Relaxed structures: Pt2Si on BP(110)

The contact is strained to fit the semiconductor's face, in one or more orientations, and the learned potential PET-MAD chose the terminations. DFT then relaxed each cell, with the semiconductor's middle held.

A periodic cell with two interfaces (B40P43Pt26Si13), relaxed in r2SCAN:
122
Lattice="3.2046 4.532 0 -6.4092 4.532 0 -1.7195 0.0071 36.6533" pbc="T T T"
B -1.602 2.266 0.801
P -3.205 3.399 0.801
P 0 3.399 0.801
B -4.807 6.798 0.801
B -1.602 6.798 0.801
P -3.205 7.931 0.801
P -1.602 1.133 2.403
B -6.409 4.532 2.403
B -3.205 4.532 2.403
B 0 4.532 2.403
P -4.807 5.665 2.403
P -1.602 5.665 2.403
B -1.602 2.266 4.006
P -3.205 3.399 4.006
P 0 3.399 4.006
B -4.807 6.798 4.006
B -1.602 6.798 4.006
P -3.205 7.931 4.006
P -1.605 1.127 5.595
B -6.402 4.533 5.599
B -3.21 4.534 5.613
B 0 4.523 5.606
P -4.802 5.673 5.613
P -1.599 5.66 5.632
B -1.625 2.266 7.177
P -3.208 3.404 7.216
P -0.01 3.379 7.199
B -4.785 6.803 7.225
P -3.187 7.94 7.2
B -1.601 6.801 7.26
P -1.621 1.103 8.738
B -6.393 4.603 8.725
B -0.026 4.501 8.789
B -3.191 4.499 8.864
P -1.595 5.647 8.883
P -4.775 5.693 8.854
B -1.568 2.074 10.399
P -0.084 3.321 10.369
B -4.826 6.932 10.394
P -3.387 8.255 10.409
P -3.066 3.318 10.459
Pt -1.724 6.663 11.038
Pt -1.241 0.558 11.984
Si -0.519 4.762 12.114
Si -4.103 6.489 12.195
Pt -2.91 4.484 12.385
Pt -3.002 7.788 13.979
Si -0.502 1.055 14.207
Si -3.743 3.257 14.237
Pt -1.226 3.301 14.195
Pt 0.314 5.59 14.187
Pt -4.584 5.536 14.301
Si -0.489 4.42 16.249
Si -3.693 6.7 16.221
Pt -1.306 6.674 16.232
Pt 0.283 2.171 16.311
Pt -2.905 4.39 16.291
Pt 1.936 4.431 16.253
Si -0.509 1.025 18.34
Si -3.705 3.278 18.314
Pt 0.289 5.526 18.32
Pt -4.51 5.558 18.315
Pt -2.909 7.801 18.28
Pt -1.302 3.314 18.369
Pt -1.337 6.679 20.311
Pt 0.246 2.167 20.407
Pt -2.914 4.409 20.397
Pt 1.845 4.436 20.351
Si -3.761 6.69 20.366
Si -0.506 4.41 20.601
Si -0.626 1.046 22.341
Si -3.717 3.214 22.331
Pt -3.014 7.873 22.389
Pt -4.474 5.525 22.496
Pt -1.401 5.277 22.697
Pt -2.363 1.861 23.758
Pt 0.314 2.338 24.269
P -1.377 3.856 24.464
Si -3.743 7.011 24.539
Pt -4.652 3.052 24.679
Pt 1.444 4.412 25.709
P -0.324 6.034 26.112
B -1.706 4.63 26.218
P -6.396 5.669 26.236
B -4.91 4.445 26.312
P -3.378 5.592 26.298
B -0.102 2.273 27.821
P -1.681 3.443 27.804
P -4.889 7.91 27.808
B -3.309 2.338 27.851
P -4.948 3.39 27.918
B -3.321 6.763 27.884
B -1.698 4.546 29.43
B 1.495 4.536 29.41
P -6.529 5.674 29.446
P -0.096 5.681 29.417
B -4.941 4.539 29.484
P -3.323 5.65 29.468
B -3.313 2.272 31.037
B -0.119 2.276 31.044
P -1.711 3.413 31.038
P -4.92 7.937 31.032
P -4.924 3.4 31.061
B -3.32 6.798 31.053
B -4.924 4.539 32.648
B -1.719 4.539 32.648
B 1.485 4.539 32.648
P -6.526 5.672 32.648
P -3.322 5.672 32.648
P -0.117 5.672 32.648
B -3.322 2.273 34.25
B -0.117 2.273 34.25
P -4.924 3.406 34.25
P -1.719 3.406 34.25
B -3.322 6.805 34.25
P -4.924 7.938 34.25
B -4.924 4.539 35.852
B -1.719 4.539 35.852
B 1.485 4.539 35.852
P -6.526 5.672 35.852
P -3.322 5.672 35.852
P -0.117 5.672 35.852

A periodic cell with two interfaces (B37P40Pt26Si13), relaxed in r2SCAN:
116
Lattice="3.2046 4.532 0 -6.4092 4.532 0 -3.169 0.2891 35.0945" pbc="T T T"
B -1.602 2.266 0.801
P -3.205 3.399 0.801
P 0 3.399 0.801
B -4.807 6.798 0.801
B -1.602 6.798 0.801
P -3.205 7.931 0.801
P -1.602 1.133 2.403
B -6.409 4.532 2.403
B -3.205 4.532 2.403
B 0 4.532 2.403
P -4.807 5.665 2.403
P -1.602 5.665 2.403
B -1.602 2.266 4.006
P -3.205 3.399 4.006
P 0 3.399 4.006
B -4.807 6.798 4.006
B -1.602 6.798 4.006
P -3.205 7.931 4.006
P -1.607 1.14 5.606
B -6.424 4.543 5.585
B -3.194 4.536 5.608
B -0.004 4.538 5.642
P -4.816 5.663 5.599
P -1.592 5.67 5.612
P -3.208 7.922 7.149
B -1.598 2.243 7.243
P -3.195 3.428 7.227
B -4.827 6.811 7.182
B -1.601 6.838 7.173
P -0.003 3.396 7.267
P -1.454 1.061 8.833
B -6.338 4.397 8.789
B -3.256 4.67 8.772
P -4.878 5.677 8.768
P -1.775 5.917 8.876
Pt -0.071 4.4 9.425
Si -3.411 3.555 10.402
Pt -2.581 7.485 10.424
Si -5.372 7.095 10.566
Pt -1.472 2.282 10.722
Pt -4.395 8.088 12.548
Pt -5.949 5.797 12.584
Pt -1.192 5.78 12.591
Si -5.169 3.526 12.702
Pt -2.808 3.596 12.695
Si -2.01 1.275 12.783
Si -5.192 6.938 14.627
Pt -4.387 4.689 14.728
Si -1.976 4.717 14.706
Pt 0.422 4.669 14.724
Pt -2.767 6.963 14.703
Pt -1.213 2.434 14.766
Pt -4.392 8.07 16.725
Si -2 1.291 16.795
Si -5.185 3.58 16.773
Pt -2.792 3.597 16.827
Pt -5.994 5.84 16.754
Pt -1.203 5.816 16.777
Pt -1.239 2.45 18.848
Pt 0.361 4.719 18.806
Si -5.246 6.976 18.813
Pt -2.815 6.972 18.766
Pt -4.388 4.699 18.853
Si -1.983 4.698 19.073
Si -2.105 1.336 20.782
Si -5.183 3.497 20.79
Pt -4.471 8.171 20.831
Pt -5.931 5.818 20.941
Pt -2.89 5.572 21.155
Pt -3.833 2.131 22.207
Pt -1.149 2.61 22.714
P -2.835 4.13 22.905
Si -5.202 7.294 22.98
Pt -6.116 3.339 23.129
Pt -0.003 4.689 24.145
P -1.777 6.316 24.552
P -1.439 1.415 24.685
B -3.161 4.912 24.66
P -4.826 5.876 24.743
B -6.359 4.731 24.76
P -3.13 3.726 26.245
P -6.33 8.191 26.248
B -4.756 2.618 26.292
B -1.549 2.559 26.263
B -4.766 7.045 26.328
P -6.393 3.673 26.364
B 0.05 4.82 27.85
B -6.387 4.822 27.928
B -3.144 4.828 27.872
P -4.768 5.932 27.911
P -7.974 5.958 27.888
P -1.543 5.963 27.858
B -4.761 2.554 29.478
B -1.567 2.559 29.486
P -6.372 3.681 29.504
P -3.158 3.695 29.479
B -4.769 7.081 29.495
P -6.368 8.22 29.472
B -6.374 4.821 31.089
B -3.169 4.821 31.089
B 0.036 4.821 31.089
P -7.976 5.954 31.089
P -4.771 5.954 31.089
P -1.567 5.954 31.089
B -4.771 2.555 32.691
B -1.567 2.555 32.691
P -6.374 3.688 32.691
P -3.169 3.688 32.691
B -4.771 7.087 32.691
P -6.374 8.22 32.691
B -6.374 4.821 34.293
B -3.169 4.821 34.293
B 0.036 4.821 34.293
P -7.976 5.954 34.293
P -4.771 5.954 34.293
P -1.567 5.954 34.293
